Relaxed point defects in Zn2P3S9 (C2/m)

Each is one defect in a periodic cell, named by the atoms that it adds and removes. Nearby atoms may have rearranged, and its site needn't be the most stable one. Unless it was free, the lattice is the bulk crystal's, which may come from another functional.

S in place of one Zn atom (P12S37Zn7, charge +2), loosely relaxed in r2SCAN+rVV10:
56
Lattice="0 -10.6079 0 -8.4569 -5.3039 -6.4645 9.7125 -5.3039 -6.537" pbc="T T T"
P 0.664 -10.802 -11.867
S -0.112 -19.551 -11.742
S 2.734 -17.728 -11.113
S 2.621 -14.667 -10.807
S 2.11 -11.195 -10.523
S -0.695 -14.258 -8.761
S -0.458 -10.544 -8.636
S -0.501 -17.444 -8.518
S -3.689 -12.267 -8.373
S 5.167 -6.887 -8.323
S -3.721 -8.823 -8.185
S -3.629 -16.057 -7.962
S 5.328 -14.102 -8.036
P -1.465 -15.843 -7.876
S 5.44 -10.633 -7.796
P 7.549 -10.612 -7.849
Zn 7.382 -7.154 -7.791
Zn -1.468 -12.391 -7.599
S 2.243 -8.877 -7.596
S -6.812 -14.226 -7.514
Zn 7.562 -14.032 -7.471
S 2.195 -12.307 -7.462
P -4.275 -10.595 -7.493
Zn -1.48 -8.716 -7.541
S -6.418 -10.629 -7.434
P 1.192 -10.567 -7.39
S 2.552 -15.79 -7.266
P 4.651 -15.839 -7.307
P -3.528 -5.373 -5.879
P 5.666 -10.597 -5.67
S 7.775 -10.59 -5.739
S -1.491 -5.067 -5.705
S -6.236 -14.116 -5.531
S 7.849 -7.04 -5.526
P -6.13 -10.672 -5.384
P 0.107 -10.548 -5.436
S -4.141 -13.995 -5.294
S -0.918 -12.292 -5.337
S -4.076 -10.64 -5.321
S -0.97 -8.857 -5.279
Zn 2.826 -8.708 -5.349
Zn -6.401 -7.324 -5.297
Zn 2.84 -12.405 -5.239
S 4.868 -5.369 -5.194
P 2.747 -5.263 -5.148
S 5.074 -8.862 -4.875
S 5.114 -12.286 -4.755
S -4.134 -6.871 -4.762
S 1.857 -6.855 -4.343
S 1.75 -10.53 -4.175
S 1.969 -3.691 -4.201
S -1.433 -3.723 -2.295
S -1.064 -10.548 -2.166
S -1.293 -6.909 -2.125
S 1.587 -1.796 -1.101
P 0.456 -10.792 -0.85

S in place of one Zn atom (P12S37Zn7, charge -2), loosely relaxed in r2SCAN+rVV10:
56
Lattice="0 -10.6079 0 -8.4569 -5.3039 -6.4645 9.7125 -5.3039 -6.537" pbc="T T T"
P 0.627 -10.673 -12.013
S 2.524 -17.492 -10.866
S 2.558 -14.256 -10.827
S 2.145 -10.753 -10.719
S -0.726 -17.464 -8.871
S -0.534 -14.292 -8.662
S -0.481 -10.578 -8.703
S 5.193 -14.258 -8.192
S -3.75 -12.177 -8.176
S 5.167 -7.074 -8.228
S -3.763 -8.78 -8.067
P -1.391 -15.897 -7.793
S -3.5 -15.568 -7.797
P 7.575 -10.674 -7.847
S 5.448 -10.616 -7.827
Zn 7.47 -14.137 -7.66
Zn -1.481 -8.677 -7.655
Zn 7.431 -7.201 -7.687
Zn -1.52 -12.469 -7.64
S 2.198 -12.33 -7.61
S 2.263 -8.917 -7.609
P 1.178 -10.603 -7.486
P 4.606 -15.971 -7.358
S 2.499 -15.963 -7.274
S -6.466 -10.526 -7.261
P -4.377 -10.508 -7.247
S -1.205 -5.537 -5.787
P 5.637 -10.676 -5.705
S 7.736 -10.737 -5.728
P -3.6 -5.078 -5.713
S -5.234 -14.274 -5.641
P 0.131 -10.584 -5.528
S 7.895 -7.021 -5.454
S 8.042 -14.241 -5.43
Zn 2.751 -12.488 -5.368
S -0.939 -12.271 -5.384
S -0.834 -8.83 -5.409
Zn -6.346 -7.062 -5.356
Zn 2.817 -8.797 -5.345
P 2.731 -5.354 -5.157
S 4.844 -5.387 -5.234
P -6.394 -10.612 -5.095
S -4.217 -10.557 -5.147
S 5.01 -12.384 -4.884
S -4.1 -6.851 -4.892
S 5.077 -8.966 -4.832
S -3.427 -14.092 -4.458
S 1.753 -10.634 -4.256
S 1.94 -3.758 -4.266
S 1.961 -6.941 -4.238
S -1.268 -10.685 -2.253
S -1.397 -6.957 -2.239
S -1.224 -3.775 -2.066
S 1.348 -8.913 -1.203
S 1.459 -1.717 -1.134
P 0.409 -10.612 -0.998

S in place of one Zn atom (P12S37Zn7, charge -4), relaxed in r2SCAN+rVV10:
56
Lattice="0 -10.6079 0 -8.4569 -5.3039 -6.4645 9.7125 -5.3039 -6.537" pbc="T T T"
P 0.713 -10.595 -12.04
S 2.725 -14.166 -10.713
S 2.199 -10.658 -10.699
S 2.772 -17.41 -10.546
S -0.672 -17.508 -8.79
S -0.567 -10.6 -8.772
S -0.628 -14.328 -8.723
S -3.851 -12.084 -8.321
S 5.259 -14.295 -8.143
S -3.885 -8.743 -8.124
S 5.279 -7.128 -8.076
P -1.561 -15.919 -7.89
Zn -1.659 -12.509 -7.761
Zn 7.566 -14.021 -7.714
S 2.124 -12.345 -7.659
P 7.908 -10.648 -7.715
Zn -1.611 -8.708 -7.727
Zn 7.59 -7.277 -7.718
S 2.148 -8.941 -7.611
S -3.784 -15.315 -7.526
P 1.084 -10.636 -7.535
S 2.553 -16.027 -7.341
P 4.669 -16.005 -7.312
S 5.8 -10.582 -7.322
P -4.465 -10.476 -7.273
S -6.582 -10.545 -7.136
S -5.507 -14.242 -6.125
S 8.868 -10.72 -6.019
S -1.23 -5.452 -5.768
P 0 -10.66 -5.599
P -3.327 -5.222 -5.557
S 8.12 -14.178 -5.471
S -1.071 -12.349 -5.487
S -0.997 -8.925 -5.464
S 8.066 -6.999 -5.492
Zn 2.794 -12.475 -5.426
Zn 2.768 -8.848 -5.35
Zn -6.302 -6.963 -5.339
S -4.161 -10.56 -5.191
P 5.911 -10.625 -5.165
P 2.662 -5.36 -5.216
S 4.785 -5.362 -5.183
P -6.307 -10.562 -4.982
S -4.039 -6.981 -4.914
S 4.888 -12.367 -4.666
S 4.858 -8.928 -4.576
S -3.884 -14.224 -4.502
S 1.794 -6.927 -4.362
S 1.811 -3.762 -4.407
S 1.608 -10.697 -4.333
S -1.521 -6.917 -2.446
S -1.331 -3.754 -2.372
S -1.229 -10.667 -2.262
S 1.32 -8.817 -1.45
P 0.458 -10.563 -1.058
S 1.555 -1.634 -1.131

S in place of one Zn atom (P12S37Zn7, charge +1, atomic moments summing to 0.7 μB), loosely relaxed in r2SCAN+rVV10:
56
Lattice="0 -10.6079 0 -8.4569 -5.3039 -6.4645 9.7125 -5.3039 -6.537" pbc="T T T"
S -0.398 -12.313 -11.878
P 0.728 -10.639 -11.893
S -0.274 -19.498 -11.809
S 2.572 -17.701 -11.349
S 2.51 -14.489 -10.907
S 2.316 -10.736 -10.657
S -0.724 -17.498 -8.76
S -0.473 -10.654 -8.705
S -0.635 -14.347 -8.575
S -3.734 -12.258 -8.369
S -3.726 -8.83 -8.236
S 5.201 -6.983 -8.186
S 5.261 -14.171 -8.145
P 7.522 -10.565 -7.825
S 5.417 -10.514 -7.792
P -1.466 -15.951 -7.744
Zn -1.481 -8.78 -7.653
S -3.578 -15.841 -7.565
Zn 7.496 -14.027 -7.568
Zn -1.55 -12.469 -7.59
S 2.196 -12.353 -7.562
S 2.184 -8.913 -7.589
Zn 7.436 -7.106 -7.639
P -4.345 -10.569 -7.507
P 1.163 -10.64 -7.453
S -6.469 -10.457 -7.518
S -6.795 -6.904 -7.545
S 2.549 -15.869 -7.256
P 4.65 -15.877 -7.306
S -6.026 -13.593 -6.062
P 5.621 -10.589 -5.662
S 7.734 -10.568 -5.723
S -1.176 -5.599 -5.653
P 0.092 -10.632 -5.499
P -3.283 -5.499 -5.459
S -4.226 -10.69 -5.362
P -6.305 -10.577 -5.437
S -0.94 -8.91 -5.389
Zn 2.814 -12.456 -5.323
S -0.992 -12.321 -5.336
Zn 2.79 -8.77 -5.347
Zn -6.301 -7.14 -5.233
S 4.863 -5.305 -5.189
P 2.746 -5.293 -5.139
S 5.073 -12.328 -4.856
S 5.031 -8.899 -4.778
S -4.014 -7.243 -4.81
S -3.677 -3.891 -4.377
S 1.92 -6.894 -4.29
S 1.721 -10.615 -4.234
S 1.933 -3.708 -4.248
S -1.144 -10.576 -2.183
S -1.386 -6.85 -2.176
S -1.332 -3.659 -2.161
S 1.342 -8.745 -1.264
P 0.447 -10.646 -0.898

S in place of one Zn atom (P12S37Zn7, charge -1, atomic moments summing to 0.7 μB), loosely relaxed in r2SCAN+rVV10:
56
Lattice="0 -10.6079 0 -8.4569 -5.3039 -6.4645 9.7125 -5.3039 -6.537" pbc="T T T"
P 0.732 -10.561 -12.084
S -0.3 -12.302 -11.893
S 2.604 -14.07 -10.794
S 2.318 -10.491 -10.823
S 2.544 -17.276 -10.494
S -0.762 -17.526 -8.789
S -0.508 -10.592 -8.753
S -0.611 -14.327 -8.691
S 5.195 -14.327 -8.235
S 5.239 -7.15 -8.091
S -3.836 -12.257 -8.037
S -3.85 -8.873 -8.041
P 7.534 -10.666 -7.887
P -1.419 -15.922 -7.817
S 5.41 -10.634 -7.842
S -3.541 -15.722 -7.654
Zn 7.469 -14.158 -7.747
Zn -1.567 -12.445 -7.674
S 2.18 -12.331 -7.688
S 2.185 -8.905 -7.612
Zn -1.583 -8.77 -7.616
Zn 7.509 -7.204 -7.619
P 1.146 -10.619 -7.517
S 2.527 -16.025 -7.271
P 4.638 -16.016 -7.329
S -6.537 -10.587 -7.087
P -4.454 -10.563 -7.126
S -5.423 -14.145 -5.826
S 7.738 -10.671 -5.769
P 5.631 -10.67 -5.722
S -1.099 -5.455 -5.716
P 0.104 -10.65 -5.553
P -3.215 -5.343 -5.598
S 8.053 -14.201 -5.501
Zn 2.762 -12.514 -5.444
S -0.924 -12.362 -5.429
S -0.911 -8.927 -5.389
Zn 2.781 -8.807 -5.359
Zn -6.288 -6.944 -5.404
P 2.76 -5.359 -5.158
S 4.873 -5.332 -5.206
S -4.204 -10.536 -5.033
S 5.023 -12.402 -4.936
P -6.384 -10.5 -4.917
S 5.042 -8.988 -4.816
S -4.003 -6.972 -4.803
S -3.745 -14.181 -4.655
S 1.741 -10.679 -4.312
S 1.936 -3.758 -4.306
S 1.98 -6.938 -4.228
S -1.249 -10.734 -2.289
S -1.425 -6.937 -2.283
S -1.312 -3.769 -2.17
S 1.226 -8.758 -1.426
S 1.606 -1.575 -1.184
P 0.453 -10.524 -1.101

S in place of one P atom (P11S37Zn8, charge +1), loosely relaxed in r2SCAN+rVV10:
56
Lattice="0 -10.6079 0 -8.4569 -5.3039 -6.4645 9.7125 -5.3039 -6.537" pbc="T T T"
P 0.757 -10.709 -11.998
S -0.296 -19.61 -11.851
S -0.303 -12.425 -11.814
S 2.528 -17.544 -10.937
S 2.663 -14.383 -10.804
S 2.419 -10.701 -10.794
S -0.608 -17.456 -8.734
S -0.603 -14.276 -8.733
S -0.407 -10.546 -8.735
S 7.003 -9.44 -8.359
S 5.112 -6.807 -8.258
S 5.31 -14.032 -8.166
S -3.679 -12.286 -8.215
S -3.723 -8.855 -8.105
S -3.568 -15.889 -7.885
P -1.444 -15.864 -7.882
S 5.466 -10.647 -7.9
Zn 7.543 -14.156 -7.61
Zn -1.438 -12.406 -7.648
S 2.283 -12.229 -7.588
S 2.246 -8.802 -7.64
Zn -1.47 -8.705 -7.636
P 1.226 -10.519 -7.479
Zn 7.222 -6.986 -7.412
S 2.51 -15.668 -7.251
P 4.6 -15.707 -7.331
S -6.363 -10.618 -7.304
P -4.266 -10.606 -7.315
P -3.41 -5.267 -5.762
S -1.307 -5.242 -5.757
P 5.687 -10.636 -5.748
S 7.842 -10.851 -5.55
P 0.157 -10.529 -5.522
Zn -6.298 -14.136 -5.389
S -0.859 -12.26 -5.398
S -0.883 -8.823 -5.378
Zn 2.9 -8.718 -5.412
Zn -6.22 -7.228 -5.401
Zn 2.743 -12.412 -5.314
P -6.249 -10.659 -5.183
S -4.133 -10.672 -5.179
S 4.874 -5.21 -5.235
P 2.75 -5.227 -5.137
S -4.029 -14.143 -4.973
S 5.206 -8.867 -4.967
S 5.043 -12.31 -4.902
S -3.975 -6.971 -4.882
S 1.792 -10.519 -4.258
S 2.001 -6.871 -4.315
S 1.961 -3.673 -4.177
S -1.205 -10.743 -2.197
S -0.971 -7.007 -1.981
S 1.606 -9.111 -1.169
S 1.423 -1.927 -1.136
P 0.489 -10.769 -0.994
S -1.079 -5.358 -0.928

S in place of one P atom (P11S37Zn8, charge -1), relaxed in r2SCAN+rVV10:
56
Lattice="0 -10.6079 0 -8.4569 -5.3039 -6.4645 9.7125 -5.3039 -6.537" pbc="T T T"
P 0.713 -10.606 -11.996
S -0.325 -19.498 -11.88
S -0.344 -12.311 -11.898
S 2.486 -17.482 -10.739
S 2.503 -14.325 -10.74
S 2.316 -10.611 -10.712
S -0.623 -14.344 -8.659
S -0.535 -10.61 -8.701
S -0.556 -17.475 -8.567
S -3.641 -15.986 -8.562
S 5.335 -14.209 -8.222
S 5.336 -7.009 -8.217
P -1.774 -15.92 -8.075
S -3.818 -12.351 -8.002
S 5.512 -10.578 -7.961
S -3.812 -8.879 -8.004
P 7.632 -10.597 -7.937
Zn 7.592 -14.051 -7.674
Zn 7.601 -7.148 -7.702
Zn -1.53 -12.524 -7.635
S 2.157 -12.334 -7.644
S 2.185 -8.92 -7.643
Zn -1.526 -8.697 -7.623
S -6.829 -14.203 -7.468
P 1.126 -10.619 -7.488
S -6.855 -7.021 -7.482
P 4.735 -15.911 -7.364
S 2.631 -15.917 -7.338
S -6.489 -10.608 -7.175
P -4.378 -10.613 -7.186
P 5.67 -10.604 -5.838
S 7.773 -10.597 -5.82
S -1.667 -5.236 -5.839
S -3.707 -5.266 -5.553
P 0.103 -10.615 -5.506
Zn 2.825 -12.448 -5.416
S -0.925 -12.327 -5.36
Zn 2.82 -8.783 -5.409
S -0.923 -8.903 -5.346
Zn -6.267 -14.042 -5.194
Zn -6.259 -7.165 -5.219
P 2.79 -5.31 -5.215
S 4.91 -5.306 -5.234
S 5.106 -12.362 -5.083
P -6.357 -10.605 -5.054
S -4.236 -10.606 -5.051
S 5.093 -8.871 -5.037
S -4.074 -6.998 -4.528
S -4.102 -14.201 -4.439
S 1.783 -10.618 -4.284
S 1.967 -6.898 -4.345
S 1.973 -3.721 -4.341
S -1.027 -10.592 -2.209
S -1.238 -6.894 -2.232
S -1.217 -3.705 -2.235
P 0.583 -10.605 -0.909

S in place of one P atom (P11S37Zn8, charge -3), loosely relaxed in r2SCAN+rVV10:
56
Lattice="0 -10.6079 0 -8.4569 -5.3039 -6.4645 9.7125 -5.3039 -6.537" pbc="T T T"
P 0.624 -10.621 -12.058
S 2.355 -17.432 -10.934
S 2.426 -14.314 -10.947
S 2.234 -10.634 -10.789
S -0.47 -17.599 -9.072
S -0.548 -14.303 -9.095
S -0.472 -10.641 -8.745
S 5.165 -14.194 -8.222
S 5.139 -6.98 -8.216
S -3.207 -16.041 -8.108
P -1.251 -15.963 -8.061
S -3.731 -8.897 -8.051
S -3.733 -12.394 -8.025
P 7.493 -10.581 -7.86
Zn -1.4 -12.664 -7.77
S 5.368 -10.542 -7.812
Zn -1.411 -8.614 -7.787
Zn 7.413 -14.059 -7.722
Zn 7.384 -7.107 -7.747
S 2.16 -12.367 -7.576
S 2.223 -8.945 -7.592
S -6.906 -14.207 -7.503
P 1.148 -10.639 -7.483
P 4.503 -15.883 -7.335
S -6.426 -10.62 -7.325
P -4.313 -10.639 -7.261
S 2.237 -15.893 -7.186
S -0.387 -5.308 -6.218
P 5.593 -10.605 -5.698
S 7.702 -10.606 -5.748
P 0.042 -10.612 -5.558
S 8.034 -14.216 -5.479
S -0.93 -8.864 -5.466
S 8.013 -7.007 -5.499
S -0.968 -12.339 -5.449
Zn 2.737 -12.479 -5.318
Zn 2.739 -8.752 -5.326
Zn -6.211 -7.127 -5.302
Zn -6.302 -14.057 -5.199
P -6.398 -10.593 -5.2
S 4.737 -5.28 -5.216
S -4.27 -10.618 -5.118
P 2.62 -5.298 -5.121
S -3.527 -5.175 -5.106
S 5.009 -12.347 -4.917
S 4.993 -8.904 -4.843
S -4.188 -6.982 -4.373
S 1.672 -10.613 -4.271
S 1.953 -6.915 -4.142
S 1.937 -3.699 -4.125
S -4.344 -3.568 -4.115
S -1.148 -10.581 -2.254
S -1.38 -6.866 -2.188
S -1.361 -3.693 -2.173
S 1.532 -1.699 -1.095
P 0.494 -10.602 -0.972

S in place of one P atom (P11S37Zn8, charge -5), loosely relaxed in r2SCAN+rVV10:
56
Lattice="0 -10.6079 0 -8.4569 -5.3039 -6.4645 9.7125 -5.3039 -6.537" pbc="T T T"
P 0.608 -10.621 -12.123
S -0.754 -15.76 -11.646
S 2.373 -17.502 -10.944
S 2.371 -14.336 -10.942
S 2.207 -10.596 -10.819
S -0.781 -17.503 -8.854
S -0.757 -14.28 -8.802
S -0.559 -10.614 -8.7
S 5.273 -14.223 -8.278
S 5.258 -7.064 -8.163
S -3.775 -12.326 -8.063
S -3.781 -8.898 -8.098
Zn 7.575 -13.915 -7.912
Zn 7.546 -7.486 -7.783
P -1.18 -15.905 -7.651
Zn -1.526 -12.551 -7.579
S 2.098 -12.314 -7.6
S 5.314 -10.522 -7.575
S 2.04 -8.838 -7.58
Zn -1.516 -8.653 -7.636
P 1.088 -10.594 -7.466
P 4.712 -15.919 -7.37
S -6.565 -10.631 -7.412
S -3.292 -15.906 -7.286
P -4.406 -10.605 -7.261
S 2.558 -15.911 -7.247
S -0.223 -5.335 -5.944
P 5.787 -10.528 -5.661
S 8.035 -14.198 -5.593
P 0.052 -10.614 -5.501
S 8.081 -7.061 -5.513
Zn -6.313 -14.1 -5.354
Zn 2.938 -12.375 -5.412
S -1.023 -8.925 -5.374
Zn 2.88 -8.741 -5.395
S -0.942 -12.348 -5.346
P -6.512 -10.615 -5.277
Zn -6.312 -7.119 -5.324
S 4.945 -5.241 -5.254
S -4.368 -10.59 -5.152
P -3.184 -5.292 -5.124
P 2.832 -5.261 -5.141
S 5.042 -12.255 -4.731
S 4.963 -8.88 -4.658
S -4.224 -14.179 -4.592
S -4.216 -7.02 -4.588
S 1.708 -10.575 -4.296
S 2.097 -6.845 -4.194
S 2.101 -3.65 -4.24
S -1.155 -7.037 -2.68
S -1.124 -3.731 -2.545
S -1.167 -10.699 -2.272
S -1.051 -5.432 -1.381
S 1.517 -8.935 -1.139
S 1.558 -1.711 -1.122
P 0.469 -10.642 -1.036

S in place of one P atom (P11S37Zn8, charge -7), loosely relaxed in r2SCAN+rVV10:
56
Lattice="0 -10.6079 0 -8.4569 -5.3039 -6.4645 9.7125 -5.3039 -6.537" pbc="T T T"
P 0.746 -10.596 -11.961
S -0.266 -19.479 -11.916
S -0.315 -12.292 -11.892
P 2.982 -15.807 -11.634
S 2.317 -10.576 -10.651
S 2.598 -17.454 -10.424
S 2.702 -14.247 -10.293
S -0.701 -17.572 -9.071
S -0.715 -14.316 -9.108
S -0.649 -10.618 -8.761
S -3.813 -8.938 -8.263
S 5.463 -14.186 -8.107
S -3.779 -12.42 -8.108
S 5.404 -6.997 -8.129
P -1.401 -15.936 -8.003
S -3.365 -15.971 -7.889
Zn 7.751 -13.943 -7.765
Zn -1.545 -12.667 -7.772
Zn -1.623 -8.586 -7.767
S 4.631 -10.63 -7.684
S 1.892 -8.841 -7.652
Zn 7.677 -7.249 -7.746
S 1.873 -12.389 -7.627
P -4.635 -10.658 -7.501
P 0.963 -10.608 -7.523
S -6.731 -14.237 -7.372
S 2.643 -15.865 -7.319
P 4.825 -15.887 -7.263
S -6.762 -7.051 -7.321
S -0.392 -5.282 -6.265
S 7.55 -10.67 -6.044
P 5.445 -10.639 -5.929
P -0.052 -10.602 -5.565
Zn 2.803 -12.456 -5.493
Zn 2.856 -8.805 -5.537
S -1.045 -12.329 -5.428
S -4.518 -10.524 -5.37
S -1.066 -8.882 -5.443
P 2.741 -5.311 -5.212
Zn -6.234 -13.924 -5.056
S 4.873 -5.299 -5.128
Zn -6.185 -7.193 -5.004
S 4.995 -8.945 -4.851
S 4.956 -12.313 -4.84
S -3.185 -5.208 -4.665
S 1.658 -10.598 -4.379
S 1.957 -6.96 -4.431
S 1.933 -3.702 -4.367
S -4.104 -6.968 -4.167
S -4.2 -3.529 -4.089
S -0.916 -10.622 -2.157
S -0.915 -6.917 -2.238
S -0.92 -3.661 -2.158
P -2.176 -5.301 -1.788
S 1.968 -5.433 -1.578
P 0.68 -10.633 -0.823

S in place of one P atom (P11S37Zn8, charge -2, atomic moments summing to 0.6 μB), loosely relaxed in r2SCAN+rVV10:
56
Lattice="0 -10.6079 0 -8.4569 -5.3039 -6.4645 9.7125 -5.3039 -6.537" pbc="T T T"
P 0.628 -10.612 -12.069
S 2.449 -17.478 -10.895
S 2.466 -14.323 -10.912
S 2.255 -10.619 -10.819
S -0.647 -17.529 -9.037
S -0.647 -14.309 -9.035
S -0.478 -10.617 -8.763
S 5.166 -14.206 -8.182
S 5.162 -6.997 -8.184
S -3.758 -12.365 -8.052
S -3.751 -8.893 -8.064
P -1.258 -15.918 -7.902
P 7.495 -10.597 -7.861
S -3.286 -15.927 -7.787
Zn -1.431 -12.6 -7.764
S 5.376 -10.584 -7.822
Zn -1.429 -8.634 -7.768
Zn 7.424 -14.065 -7.719
Zn 7.417 -7.13 -7.726
S 2.153 -12.35 -7.588
S 2.194 -8.92 -7.601
P 1.134 -10.624 -7.491
P 4.557 -15.905 -7.301
S -6.451 -10.617 -7.303
P -4.334 -10.625 -7.27
S 2.386 -15.908 -7.204
S -0.383 -5.305 -6.115
S 7.695 -10.603 -5.751
P 5.583 -10.603 -5.698
P 0.028 -10.604 -5.562
S 8.045 -14.205 -5.477
S -0.988 -12.327 -5.453
S -0.948 -8.858 -5.462
S 8.034 -7.009 -5.483
Zn -6.291 -7.123 -5.378
Zn -6.316 -14.082 -5.339
Zn 2.723 -12.462 -5.332
Zn 2.725 -8.761 -5.338
P -6.367 -10.605 -5.184
S 4.796 -5.303 -5.196
S -4.245 -10.617 -5.126
P 2.676 -5.305 -5.109
S -3.32 -5.286 -5.029
S 4.988 -12.32 -4.878
S 4.982 -8.904 -4.849
S -4.219 -7.023 -4.488
S -4.257 -14.2 -4.417
S 1.653 -10.61 -4.275
S 1.974 -6.91 -4.152
S 1.976 -3.705 -4.14
S -1.187 -10.596 -2.274
S -1.382 -6.879 -2.197
S -1.375 -3.71 -2.194
S 1.515 -8.906 -1.127
S 1.496 -1.706 -1.148
P 0.458 -10.604 -1.013

S in place of one P atom (P11S37Zn8, charge -4, atomic moments summing to 0.7 μB), loosely relaxed in r2SCAN+rVV10:
56
Lattice="0 -10.6079 0 -8.4569 -5.3039 -6.4645 9.7125 -5.3039 -6.537" pbc="T T T"
P 0.646 -10.618 -12.079
S -0.35 -12.354 -11.914
S 2.413 -17.498 -10.959
S 2.415 -14.34 -10.961
S 2.268 -10.598 -10.815
S -0.761 -17.504 -8.907
S -0.716 -14.315 -8.876
S -0.531 -10.608 -8.72
S 5.245 -14.228 -8.238
S -3.734 -12.339 -8.068
S -3.741 -8.901 -8.087
S 5.241 -7.066 -8.113
Zn 7.522 -13.97 -7.791
P -1.159 -15.916 -7.695
Zn -1.457 -12.565 -7.65
S 5.221 -10.5 -7.688
Zn -1.462 -8.646 -7.653
Zn 7.519 -7.418 -7.685
S 2.099 -12.319 -7.598
S 2.031 -8.827 -7.566
P 1.099 -10.594 -7.466
S -6.433 -10.632 -7.375
S -3.268 -15.904 -7.326
P 4.684 -15.922 -7.322
P -4.328 -10.617 -7.257
S 2.524 -15.918 -7.207
S -0.213 -5.335 -5.978
P 5.659 -10.518 -5.785
S 8.056 -14.203 -5.518
P 0.047 -10.622 -5.509
Zn -6.286 -14.101 -5.383
S -0.962 -12.352 -5.382
Zn 2.905 -12.397 -5.4
S 7.649 -10.412 -5.405
S -1.011 -8.918 -5.376
Zn 2.82 -8.725 -5.371
Zn -6.273 -7.125 -5.361
P -6.419 -10.616 -5.24
P -3.164 -5.291 -5.162
S 4.913 -5.241 -5.207
S -4.291 -10.599 -5.127
P 2.799 -5.261 -5.104
S 5.053 -12.26 -4.827
S 4.94 -8.893 -4.706
S -4.196 -14.175 -4.631
S -4.182 -7.027 -4.629
S 1.693 -10.593 -4.286
S 2.075 -3.645 -4.198
S 2.064 -6.846 -4.146
S -1.352 -6.981 -2.553
S -1.284 -3.764 -2.458
S -1.206 -10.688 -2.238
S -0.97 -5.414 -1.311
S 1.491 -8.928 -1.156
S 1.523 -1.719 -1.139
P 0.453 -10.64 -1.028

S in place of one P atom (P11S37Zn8, charge -6, atomic moments summing to 0.7 μB), loosely relaxed in r2SCAN+rVV10:
56
Lattice="0 -10.6079 0 -8.4569 -5.3039 -6.4645 9.7125 -5.3039 -6.537" pbc="T T T"
P 0.728 -10.603 -11.969
S -0.278 -19.482 -11.923
S -0.321 -12.306 -11.896
P 2.978 -15.821 -11.636
S 2.293 -10.578 -10.649
S 2.602 -17.466 -10.415
S 2.673 -14.262 -10.293
S -0.764 -17.555 -9.015
S -0.754 -14.324 -9.039
S -0.643 -10.619 -8.742
S -3.82 -8.943 -8.27
S 5.449 -14.19 -8.129
S -3.798 -12.414 -8.106
S 5.406 -6.992 -8.139
P -1.369 -15.93 -7.89
Zn 7.729 -13.977 -7.766
S 4.762 -10.61 -7.82
Zn -1.57 -12.639 -7.732
S 1.925 -8.846 -7.652
Zn -1.64 -8.616 -7.723
Zn 7.676 -7.24 -7.744
S -3.342 -15.955 -7.641
S 1.922 -12.369 -7.624
P -4.658 -10.653 -7.508
P 0.981 -10.605 -7.515
S -6.742 -14.247 -7.389
S 2.629 -15.868 -7.314
P 4.807 -15.888 -7.286
S -6.793 -7.073 -7.334
S -0.33 -5.289 -6.183
S 7.587 -10.649 -6.116
P 5.473 -10.622 -6.001
P -0.029 -10.599 -5.552
Zn 2.802 -12.446 -5.476
Zn 2.847 -8.784 -5.525
S -1.022 -12.325 -5.411
S -4.533 -10.517 -5.371
S -1.043 -8.879 -5.423
P 2.762 -5.301 -5.21
S 4.899 -5.291 -5.169
Zn -6.314 -13.938 -5.077
Zn -6.286 -7.204 -5.017
S 4.983 -12.283 -4.911
S 5.013 -8.948 -4.917
S -3.165 -5.242 -4.555
S 1.679 -10.589 -4.364
S 2.007 -6.948 -4.393
S -4.143 -6.989 -4.258
S 1.985 -3.69 -4.339
S -4.202 -3.536 -4.208
S -0.954 -6.942 -2.277
S -0.919 -10.629 -2.173
S -0.956 -3.651 -2.223
P -2.139 -5.304 -1.809
S 1.941 -5.416 -1.573
P 0.664 -10.641 -0.835
